Relaxed structures from a DFT study of these cases:
- an O vacancy with 2 Y in place of 2 Hf beside it near the interface of amorphous HfO2 on amorphous InGaZnO4
- an O vacancy near the interface of amorphous HfO2 on amorphous InGaZnO4

They can include metastable forms and reference structures, such as a clean host or a free molecule. Learned potentials proposed many of the starting structures, and made any amorphous part.

A periodic cell (Ga20Hf38In20O159Y2Zn20, charge +1, net moment 1 μB), relaxed in r2SCAN:
259
Lattice="11 0 0 0 11 0 0 0 26.3517" pbc="T T T"
O 7.89 1.186 0.079
O 5.998 8.512 0.136
In 1.658 9.444 0.258
O 4.298 5.823 0.406
O 5.189 0.189 0.485
Ga 0.776 4.404 0.724
O 3.374 8.394 0.666
O 10.313 5.662 0.843
Zn 5.183 2.117 1.012
In 9.603 2.128 0.965
O 0.146 8.023 1.178
O 7.138 5.486 1.593
Zn 6.878 7.521 1.589
O 7.614 9.873 1.551
In 4.842 9.649 1.829
In 1.872 1.133 1.922
In 9.643 9.529 1.938
O 0.704 10.364 1.919
O 0.636 2.86 1.962
O 1.754 5.415 2.03
Zn 7.229 0.669 2.128
In 3.552 6.695 2.13
O 3.611 2.293 2.249
Ga 8.944 5.559 2.173
O 6.521 2.467 2.433
O 8.664 7.466 2.36
O 9.167 3.731 2.613
Ga 0.6 6.854 2.56
O 9.19 0.953 2.773
Zn 6.147 4.294 2.762
O 5.247 7.797 2.809
O 3.218 10.604 2.784
Zn 2.956 3.945 2.936
O 1.984 7.883 3.172
O 4.547 5.025 3.449
O 5.823 10.897 3.448
Ga 1.746 9.705 3.579
Zn 4.267 1.093 3.738
O 10.39 5.967 3.661
Zn 8.155 2.487 3.842
In 0.018 3.865 3.797
O 10.142 9.231 3.992
O 1.19 0.591 4.169
O 7.478 5.826 4.533
O 1.915 3.954 4.589
In 8.937 7.528 4.59
In 10.16 0.281 4.665
In 5.564 6.91 4.708
Ga 6.704 10.209 4.893
O 7.05 8.45 5.03
O 10.105 2.61 5.18
O 6.88 2.991 5.209
O 3.487 6.561 5.155
O 8.149 0.355 5.344
O 2.388 9.505 5.348
O 3.723 1.903 5.474
In 3.515 4.519 5.753
Ga 7.171 4.641 5.912
In 2.057 0.515 6.125
Zn 5.485 1.952 6.147
Ga 2.886 7.941 6.145
O 5.781 10.921 6.342
O 5.482 5.263 6.423
O 9.695 7.417 6.584
O 0.012 10.55 6.559
O 4.644 8.258 6.824
Ga 10.574 3.038 6.918
Zn 0.14 8.649 7.003
Ga 7.83 0.803 7.11
O 8.328 4.72 7.335
O 0.025 4.744 7.45
O 1.671 7.454 7.422
O 0.954 1.849 7.502
Ga 4.744 9.946 7.516
Ga 9.626 6 7.739
O 6.55 1.994 7.796
O 9.252 2.002 7.777
Zn 5.399 6.729 7.764
O 3.036 10.598 7.836
O 3.049 4.281 7.859
Zn 1.622 5.665 8.212
O 8.496 10.496 8.212
In 10.475 0.306 8.479
O 7.12 7.017 8.647
Zn 2.206 2.625 8.672
In 7.906 3.349 8.913
O 0.411 9.38 9.031
O 5.788 10.185 9.024
In 7.583 8.921 9.171
O 4.07 2.269 9.265
O 4.418 6.127 9.347
Ga 2.242 9.738 9.335
Zn 5.71 1.185 9.396
Ga 4.393 4.2 9.376
O 9.994 6.65 9.483
O 6.224 4.27 9.848
O 3.687 8.667 9.768
O 9.462 3.916 10.176
O 1.826 5.783 10.205
O 7.257 1.875 10.38
Ga 10.729 8.164 10.401
O 10.205 0.808 10.535
O 1.423 2.734 10.527
In 6.291 6.326 10.533
O 2.157 0.075 10.564
Ga 3.143 7.062 10.585
O 9.072 9.262 10.672
Ga 4.952 9.616 10.839
O 6.43 8.443 11.013
O 5.132 0.455 11.136
Ga 9.675 5.572 11.092
O 3.709 3.969 11.182
O 1.525 8.251 11.188
In 8.29 0.39 11.317
In 3.353 1.653 11.262
Ga 1.771 4.335 11.353
In 10.374 2.637 11.611
Zn 0.638 10.957 11.636
O 7.88 5.449 11.743
Zn 7.065 3.341 11.837
O 4.439 6.567 11.958
O 10.189 7.191 12.063
O 0.004 4.6 12.185
O 4.236 9.319 12.548
O 8.488 2.159 12.733
In 8.7 8.607 12.687
Ga 4.139 4.888 12.804
O 10.833 9.603 12.887
O 0.563 1.492 13.041
Ga 1.136 8.245 13.017
O 5.826 4.154 13.129
O 7.974 10.55 13.146
Zn 5.468 8.041 13.209
O 3.396 1.005 13.27
O 2.384 3.82 13.26
Zn 7.243 5.741 13.544
O 1.903 6.68 13.616
O 7.244 7.63 13.676
Zn 3.583 10.189 14.117
Zn 10.867 10.993 14.177
Y 0.7 5.018 14.312
Hf 2.176 2.047 14.399
Hf 7.952 1.066 14.632
O 4.179 5.535 14.599
O 1.947 8.971 14.666
O 6.296 2.321 15.149
O 4.764 8.168 15.095
Hf 3.033 7.162 15.316
Hf 5.417 4.163 15.402
O 7.097 5.237 15.361
O 9.506 0.116 15.463
O 9.142 2.558 15.452
O 1.221 0.482 15.588
O 0.866 3.087 15.613
O 10.399 6.068 15.676
O 3.658 2.714 15.756
O 6.645 10.875 15.814
O 4.048 10.576 15.964
O 1.987 5.506 16.106
Y 8.935 4.548 16.202
Hf 5.131 1.183 16.386
Hf 5.72 9.13 16.642
Hf 10.564 1.599 16.667
Hf 1.175 9.757 16.791
O 7.392 8.078 16.95
O 2.235 7.931 17.084
O 10.66 8.31 17.137
Hf 2.014 3.662 17.404
O 5.409 4.511 17.362
Hf 0.532 6.455 17.386
O 10.905 4.332 17.591
O 4.879 7.552 17.776
O 10.617 10.787 17.773
O 5.9 1.649 18.103
O 8.127 4.866 18.081
O 1.099 2.007 18.163
O 9.35 2.12 18.2
Hf 6.604 6.293 18.196
Hf 8.924 8.838 18.152
O 2.363 10.388 18.204
O 3.429 2.658 18.467
O 5.185 10.023 18.495
O 2.079 5.341 18.632
O 7.975 10.542 18.554
Hf 3.5 8.656 19.011
Hf 5.224 3.413 19.192
O 10.514 6.24 19.242
Hf 9.775 3.928 19.272
O 8.01 7.369 19.272
Hf 9.62 0.531 19.55
Hf 2.56 1.015 19.59
O 1.615 7.965 19.694
Hf 6.285 0.34 19.785
O 5.705 5.533 19.754
O 9.952 9.128 19.924
O 6.844 2.702 20.215
O 4.559 1.385 20.363
Hf 1.298 5.937 20.383
O 0.519 0.343 20.491
O 9.72 2.307 20.646
O 8.627 4.91 20.572
O 2.977 10.119 20.563
O 0.392 4.15 20.666
O 4.221 7.783 20.659
O 8.091 0.294 20.918
O 4.204 3.956 20.855
Hf 9.192 6.813 20.917
Hf 0.738 9.312 21.023
O 2.239 2.134 21.308
O 5.961 10.047 21.459
Hf 4.607 5.883 21.625
O 0.082 7.161 21.73
Hf 0.346 2.346 21.838
Hf 7.491 3.725 21.789
O 7.898 7.962 21.904
O 2.486 6.083 21.977
Hf 4.125 9.375 22.248
Hf 4.096 2.463 22.324
O 6.448 5.375 22.304
Hf 7.87 9.915 22.4
O 10.064 9.69 22.542
O 2.029 8.843 22.574
O 4.01 0.367 22.846
O 6.136 2.569 22.926
O 8.877 5.724 22.883
O 5.014 7.543 23.095
O 8.772 2.932 23.162
O 4.074 4.418 23.23
O 0.574 0.919 23.427
Hf 1.472 7.116 23.448
O 0.414 3.505 23.498
Hf 7.206 6.864 23.598
O 8.507 0.231 24.018
O 7.194 8.912 24.127
O 3.213 2.238 24.303
Hf 9.685 4.49 24.292
Hf 10.383 10.505 24.373
Hf 7.36 2.061 24.53
O 3.911 9.411 24.509
O 6.108 0.425 24.586
O 0.038 6.131 24.563
O 2.877 6.489 24.697
Hf 4.111 0.371 24.884
O 5.822 5.991 24.878
O 0.587 8.728 24.895
Hf 1.169 2.156 24.986
Hf 3.915 4.451 25.188
O 8.421 6.559 25.279
Hf 4.513 7.553 25.297
O 8.127 3.773 25.419
O 5.465 3.205 25.79
Hf 7.247 10.131 25.818
O 10.816 0.843 25.926
O 10.65 3.382 25.907
Hf 10.117 7.362 25.867
O 9.277 9.352 25.91
O 2.169 3.795 26.017
O 2.373 0.501 26.144
Zn 6.748 4.884 26.17

A periodic cell (Ga20Hf38In20O159Y2Zn20, charge +2), relaxed in r2SCAN:
259
Lattice="11 0 0 0 11 0 0 0 26.3517" pbc="T T T"
O 7.852 1.123 0.12
O 6.016 8.466 0.163
In 1.681 9.386 0.25
O 4.322 5.779 0.44
O 5.186 0.158 0.471
Ga 0.804 4.4 0.728
O 3.392 8.333 0.685
In 9.561 2.18 0.949
O 10.318 5.646 0.866
Zn 5.176 2.106 1.004
O 0.159 8.005 1.163
Zn 6.893 7.502 1.64
O 7.583 9.862 1.587
O 7.12 5.444 1.705
In 4.838 9.613 1.818
In 1.852 1.112 1.894
In 9.66 9.558 1.912
O 0.721 10.337 1.895
O 0.659 2.867 1.971
O 1.775 5.404 2.034
Zn 7.225 0.673 2.073
O 3.611 2.246 2.209
Ga 8.953 5.548 2.204
In 3.597 6.632 2.224
O 8.691 7.475 2.327
O 6.585 2.456 2.352
Ga 0.616 6.841 2.539
O 9.179 3.713 2.641
O 9.201 0.91 2.718
O 5.279 7.791 2.846
O 3.226 10.573 2.765
Zn 2.932 3.863 2.939
Zn 6.207 4.226 2.996
O 1.986 7.874 3.159
O 5.851 10.94 3.397
O 4.509 4.915 3.492
Ga 1.739 9.693 3.558
Zn 4.234 1.052 3.72
O 10.392 5.978 3.656
In 0.043 3.879 3.797
Zn 8.231 2.44 3.921
O 10.175 9.254 3.967
O 1.208 0.615 4.128
O 1.923 3.971 4.612
O 7.508 5.948 4.579
In 9.003 7.567 4.602
In 10.2 0.292 4.656
In 5.639 7.096 4.817
Ga 6.769 10.327 4.859
O 6.78 3.185 5.033
O 7.16 8.587 5.016
O 3.541 6.654 5.061
O 10.105 2.64 5.178
O 8.165 0.555 5.28
O 2.38 9.531 5.32
O 3.739 1.86 5.43
In 3.557 4.628 5.693
Ga 7.187 4.737 5.932
In 2.081 0.542 6.104
Zn 5.488 2.035 6.106
Ga 2.911 7.984 6.11
O 5.845 10.996 6.316
O 5.505 5.377 6.42
O 0.038 10.589 6.535
O 9.744 7.453 6.599
O 4.71 8.305 6.742
Ga 10.61 3.075 6.915
Zn 0.189 8.688 7.022
Ga 7.861 0.877 7.104
O 8.348 4.765 7.346
O 1.734 7.477 7.406
O 0.99 1.886 7.479
O 0.045 4.773 7.479
Ga 4.801 9.996 7.475
O 6.583 2.103 7.719
O 9.285 2.063 7.79
O 3.097 4.327 7.804
Ga 9.664 6.042 7.762
Zn 5.388 6.797 7.794
O 3.079 10.585 7.781
O 8.551 10.52 8.112
Zn 1.67 5.686 8.209
In 10.519 0.358 8.468
O 7.125 7.07 8.638
Zn 2.235 2.676 8.66
In 7.92 3.394 8.931
O 0.463 9.437 8.999
O 5.832 10.22 8.98
In 7.598 8.984 9.106
O 4.109 2.325 9.221
Ga 2.311 9.753 9.316
Zn 5.733 1.207 9.354
Ga 4.429 4.227 9.383
O 4.449 6.143 9.352
O 10.066 6.712 9.496
O 3.77 8.7 9.77
O 6.263 4.283 9.953
O 1.885 5.774 10.194
O 7.332 1.825 10.313
O 9.349 4.018 10.292
O 2.211 0.164 10.449
Ga 10.776 8.266 10.39
O 10.238 0.873 10.51
O 1.416 2.771 10.506
In 6.304 6.384 10.528
Ga 3.147 7.109 10.596
O 9.088 9.279 10.611
Ga 4.976 9.683 10.903
O 6.489 8.532 11.038
O 5.168 0.512 11.13
Ga 9.73 5.689 11.108
O 1.588 8.255 11.126
In 3.409 1.683 11.243
O 3.736 3.958 11.189
In 8.366 0.353 11.318
Ga 1.783 4.346 11.357
Zn 0.759 0.112 11.606
In 10.327 2.696 11.618
Zn 6.915 3.114 11.819
O 7.988 6.011 11.76
O 4.458 6.58 11.948
O 10.295 7.342 12.119
O 0.007 4.666 12.174
In 8.423 8.439 12.491
O 4.194 9.305 12.568
O 8.435 2.119 12.736
O 0.017 9.748 12.74
Ga 4.16 4.897 12.788
Ga 1.039 8.211 12.952
O 0.498 1.591 13.059
O 5.884 4.182 13.061
O 8.003 10.471 13.118
O 3.292 0.968 13.24
O 2.379 3.827 13.253
Zn 5.356 8.006 13.268
Zn 7.211 5.746 13.532
O 1.893 6.687 13.591
O 7.111 7.64 13.808
Zn 3.477 10.167 14.118
Zn 10.831 10.968 14.129
Y 0.692 5.019 14.303
Hf 2.123 2.05 14.383
Hf 7.926 0.982 14.62
O 4.194 5.518 14.578
O 1.872 8.928 14.729
O 6.237 2.276 15.09
O 4.705 8.138 15.154
O 7.119 5.162 15.336
Hf 2.981 7.144 15.315
O 9.5 0.055 15.448
Hf 5.416 4.138 15.399
O 9.077 2.478 15.487
O 1.183 0.464 15.582
O 0.81 3.074 15.618
O 10.386 6.023 15.693
O 3.618 2.705 15.759
O 6.623 10.845 15.823
O 4.021 10.559 15.952
O 1.974 5.481 16.104
Y 8.939 4.485 16.215
Hf 5.09 1.165 16.363
Hf 10.534 1.536 16.655
Hf 5.705 9.108 16.65
Hf 1.151 9.712 16.77
O 7.381 8.066 16.972
O 2.228 7.896 17.115
O 10.648 8.271 17.151
Hf 1.987 3.626 17.397
O 5.414 4.485 17.354
Hf 0.518 6.418 17.397
O 10.904 4.312 17.618
O 4.884 7.53 17.815
O 10.563 10.739 17.793
O 5.859 1.617 18.092
O 8.131 4.848 18.099
O 1.088 1.955 18.151
O 9.36 2.117 18.227
Hf 6.603 6.28 18.213
Hf 8.921 8.831 18.156
O 2.337 10.349 18.201
O 3.405 2.635 18.476
O 5.159 9.994 18.506
O 2.073 5.31 18.639
O 7.957 10.529 18.58
Hf 3.472 8.624 19.008
Hf 5.201 3.385 19.176
Hf 9.763 3.931 19.292
O 10.508 6.199 19.267
O 7.999 7.351 19.278
Hf 9.584 0.542 19.56
Hf 2.525 0.982 19.569
O 1.601 7.928 19.715
Hf 6.258 0.31 19.785
O 5.7 5.498 19.765
O 9.931 9.024 19.963
O 6.816 2.653 20.202
O 4.529 1.345 20.365
Hf 1.298 5.903 20.39
O 0.471 0.322 20.497
O 8.611 4.914 20.608
O 2.934 10.082 20.572
O 9.653 2.317 20.701
O 0.392 4.11 20.671
O 4.202 7.752 20.675
O 8.067 0.273 20.939
O 4.191 3.921 20.852
Hf 9.195 6.84 20.916
Hf 0.73 9.279 21.032
O 2.216 2.095 21.305
O 5.938 10.019 21.47
Hf 4.603 5.843 21.623
Hf 0.327 2.322 21.838
Hf 7.481 3.665 21.77
O 0.087 7.134 21.757
O 7.866 7.942 21.918
O 2.484 6.046 21.993
Hf 4.107 9.327 22.242
Hf 4.067 2.417 22.304
O 6.445 5.317 22.325
Hf 7.85 9.9 22.417
O 2.017 8.809 22.593
O 10.026 9.673 22.568
O 3.977 0.32 22.844
O 6.105 2.526 22.919
O 8.885 5.731 22.904
O 5.02 7.486 23.113
O 8.687 2.951 23.242
O 4.069 4.384 23.225
O 0.555 0.892 23.436
O 0.361 3.475 23.503
Hf 1.463 7.078 23.456
Hf 7.192 6.828 23.593
O 8.47 0.205 24.061
O 7.18 8.869 24.147
O 3.202 2.21 24.297
Hf 9.648 4.48 24.346
Hf 10.362 10.495 24.389
O 3.904 9.362 24.525
O 6.078 0.395 24.582
Hf 7.271 2.08 24.572
O 0.032 6.106 24.592
O 2.881 6.443 24.719
Hf 4.077 0.333 24.872
O 5.817 5.927 24.905
O 0.559 8.708 24.903
Hf 1.148 2.145 24.982
Hf 3.926 4.414 25.177
O 8.412 6.475 25.292
Hf 4.507 7.51 25.32
O 8.147 3.712 25.565
O 5.498 3.147 25.747
Hf 7.222 10.1 25.804
O 10.776 0.862 25.935
O 10.671 3.394 25.918
Hf 10.102 7.338 25.885
O 2.186 3.767 26.016
O 9.253 9.328 25.952
O 2.347 0.458 26.125
Zn 6.749 4.879 26.258

A periodic cell (Ga20Hf38In20O159Y2Zn20, charge +4), relaxed in r2SCAN:
259
Lattice="11 0 0 0 11 0 0 0 26.3517" pbc="T T T"
O 7.816 1.061 0.148
O 6.01 8.442 0.215
In 1.663 9.324 0.275
O 4.306 5.711 0.437
O 5.153 0.113 0.48
Ga 0.776 4.36 0.74
O 10.193 5.55 0.683
O 3.385 8.283 0.683
Zn 5.13 2.058 1.026
In 9.492 2.175 0.973
O 0.144 7.889 1.115
O 7.596 9.852 1.607
O 7.087 5.413 1.703
Zn 6.834 7.442 1.702
In 4.797 9.58 1.844
In 1.784 1.064 1.913
In 9.642 9.459 1.906
O 0.673 10.265 1.893
O 0.609 2.834 1.971
O 1.714 5.381 2.027
Zn 7.205 0.646 2.122
Ga 8.936 5.513 2.148
O 3.552 2.202 2.204
In 3.58 6.57 2.213
O 8.662 7.436 2.3
O 6.539 2.43 2.35
O 9.147 3.699 2.642
Ga 0.618 6.839 2.577
O 9.152 0.923 2.761
O 3.177 10.544 2.764
O 5.228 7.757 2.869
Zn 2.913 3.815 2.967
Zn 6.195 4.199 3.03
O 1.988 7.861 3.155
O 5.808 10.905 3.409
O 4.476 4.89 3.493
O 10.359 5.945 3.603
Ga 1.711 9.664 3.591
Zn 4.184 1.018 3.728
In 0.008 3.849 3.808
Zn 8.228 2.422 3.971
O 10.149 9.19 3.966
O 1.156 0.565 4.13
O 1.89 3.947 4.617
O 7.446 5.906 4.572
In 8.951 7.515 4.598
In 10.146 0.232 4.664
In 5.583 7.067 4.846
Ga 6.723 10.286 4.876
O 6.738 3.146 5.048
O 7.114 8.545 5.009
O 3.489 6.629 5.089
O 10.062 2.614 5.186
O 8.122 0.501 5.304
O 2.359 9.51 5.348
O 3.692 1.816 5.44
In 3.502 4.616 5.726
Ga 7.133 4.709 5.94
In 2.027 0.516 6.125
Zn 5.44 2 6.119
Ga 2.872 7.958 6.148
O 5.813 10.958 6.345
O 5.46 5.357 6.443
O 10.989 10.553 6.545
O 9.702 7.407 6.586
O 4.667 8.278 6.784
Ga 10.55 3.041 6.933
Zn 0.132 8.65 7.026
Ga 7.789 0.816 7.125
O 8.311 4.729 7.335
O 1.675 7.45 7.422
O 0.933 1.853 7.506
O 0.01 4.742 7.47
Ga 4.751 9.974 7.505
O 9.221 2.013 7.787
O 6.518 2.058 7.754
O 3.052 4.313 7.837
Ga 9.623 6.002 7.758
Zn 5.366 6.771 7.837
O 3.035 10.596 7.823
Zn 1.614 5.666 8.232
O 8.488 10.48 8.155
In 10.45 0.317 8.48
Zn 2.187 2.664 8.663
O 7.098 7.04 8.693
In 7.888 3.375 8.926
O 0.402 9.398 9.016
O 5.788 10.203 9.016
In 7.569 8.949 9.186
O 4.045 2.313 9.266
Ga 2.235 9.763 9.335
Zn 5.684 1.226 9.391
Ga 4.383 4.223 9.41
O 4.403 6.14 9.393
O 9.98 6.666 9.502
O 3.676 8.686 9.771
O 6.218 4.29 9.907
O 9.431 3.948 10.194
O 1.82 5.797 10.224
O 7.249 1.893 10.364
Ga 10.714 8.189 10.391
O 10.179 0.822 10.54
O 1.414 2.762 10.535
O 2.132 0.097 10.566
In 6.286 6.349 10.582
Ga 3.117 7.094 10.611
O 9.058 9.276 10.672
Ga 4.921 9.664 10.838
O 5.098 0.493 11.112
Ga 9.665 5.599 11.117
O 6.398 8.481 11.064
O 3.703 3.98 11.229
O 1.5 8.276 11.189
In 8.263 0.427 11.337
In 3.333 1.666 11.272
Ga 1.757 4.358 11.38
In 10.363 2.656 11.599
Zn 0.616 10.97 11.642
Zn 7.065 3.397 11.843
O 7.882 5.498 11.799
O 4.417 6.602 11.99
O 10.197 7.228 12.1
O 10.979 4.618 12.197
O 4.201 9.342 12.552
In 8.682 8.638 12.692
O 8.461 2.193 12.755
Ga 4.14 4.917 12.823
O 10.8 9.636 12.896
Ga 1.042 8.224 13.005
O 0.53 1.512 13.061
O 5.843 4.219 13.182
Zn 5.468 8.101 13.177
O 7.955 10.576 13.16
O 3.373 1.029 13.307
O 2.333 3.847 13.29
Zn 7.269 5.774 13.624
O 1.831 6.681 13.63
O 7.219 7.663 13.693
Zn 3.52 10.204 14.109
Zn 10.826 0.006 14.195
Y 0.615 5.024 14.335
Hf 2.126 2.088 14.386
Hf 7.924 1.095 14.638
O 4.149 5.543 14.625
O 1.901 8.976 14.683
O 4.74 8.177 15.071
O 6.271 2.361 15.155
Hf 2.999 7.171 15.286
Hf 5.419 4.198 15.414
O 9.463 0.118 15.495
O 9.106 2.56 15.539
O 7.113 5.278 15.463
O 1.176 0.492 15.612
O 0.822 3.091 15.652
O 3.619 2.764 15.791
O 10.327 6.003 15.781
O 6.591 10.914 15.788
O 4 10.581 15.971
O 1.938 5.527 16.114
Hf 5.07 1.21 16.351
Y 8.886 4.499 16.384
Hf 5.702 9.162 16.585
Hf 10.551 1.576 16.698
O 7.453 8.268 16.82
Hf 1.215 9.755 16.775
O 2.304 7.947 17.094
O 10.712 8.323 17.105
Hf 2.001 3.661 17.405
O 5.468 4.527 17.404
Hf 0.543 6.457 17.404
O 10.921 4.317 17.694
O 4.956 7.548 17.786
O 10.548 10.764 17.818
Hf 8.946 9.003 17.978
O 5.826 1.633 18.085
O 1.131 1.963 18.149
Hf 6.572 6.315 18.248
O 2.361 10.388 18.231
O 9.43 2.198 18.313
O 8.176 4.862 18.37
O 3.409 2.696 18.508
O 5.178 9.997 18.505
O 2.098 5.359 18.646
O 7.976 10.647 18.586
Hf 3.524 8.64 18.99
O 8.052 7.487 19.122
Hf 5.22 3.393 19.174
O 10.527 6.216 19.287
Hf 9.811 4.013 19.378
Hf 9.562 0.611 19.618
Hf 2.539 1.033 19.565
O 1.627 7.965 19.664
Hf 6.247 0.308 19.776
O 5.73 5.55 19.802
O 9.965 9.073 19.924
O 6.853 2.647 20.165
O 4.536 1.348 20.366
Hf 1.324 5.938 20.396
O 0.452 0.391 20.521
O 2.918 10.094 20.586
O 0.437 4.134 20.702
Hf 9.31 7.259 20.744
O 4.204 7.754 20.66
O 9.578 2.426 20.822
O 4.255 3.905 20.876
O 8.054 0.304 20.98
O 8.69 5.133 20.964
Hf 0.864 9.325 21.012
O 2.235 2.114 21.323
O 5.931 10.021 21.456
Hf 4.614 5.813 21.644
O 0.178 7.277 21.709
Hf 7.451 3.517 21.814
Hf 0.345 2.323 21.866
O 7.84 7.964 21.885
O 2.516 6.045 21.99
Hf 4.13 9.319 22.245
Hf 4.061 2.391 22.328
O 6.496 5.238 22.344
O 9.12 5.582 22.332
Hf 7.809 9.938 22.466
O 2.056 8.847 22.612
O 9.945 9.652 22.569
O 3.974 0.299 22.854
O 6.119 2.455 22.913
O 5.043 7.428 23.079
O 4.088 4.353 23.249
O 0.547 0.841 23.432
O 8.63 3.001 23.379
O 0.371 3.417 23.535
Hf 7.108 6.834 23.493
Hf 1.509 7.087 23.455
O 8.455 0.198 24.097
O 7.115 8.839 24.151
O 3.202 2.171 24.323
Hf 10.337 10.459 24.387
Hf 9.687 4.4 24.477
O 0.082 6.051 24.497
O 3.953 9.307 24.51
O 6.068 0.367 24.595
Hf 7.23 2.062 24.68
O 2.912 6.412 24.707
O 8.581 6.282 24.827
Hf 4.067 0.278 24.887
O 0.559 8.652 24.893
Hf 1.153 2.055 25.004
O 5.907 5.976 24.956
Hf 3.871 4.382 25.199
Hf 4.535 7.47 25.357
O 5.491 3.109 25.747
O 8.185 3.628 25.753
Hf 10.113 7.291 25.788
Hf 7.188 10.06 25.834
O 10.741 0.797 25.946
O 10.68 3.306 25.91
O 9.206 9.21 25.907
O 2.152 3.72 26.026
O 2.318 0.393 26.119
Zn 6.679 4.785 26.286
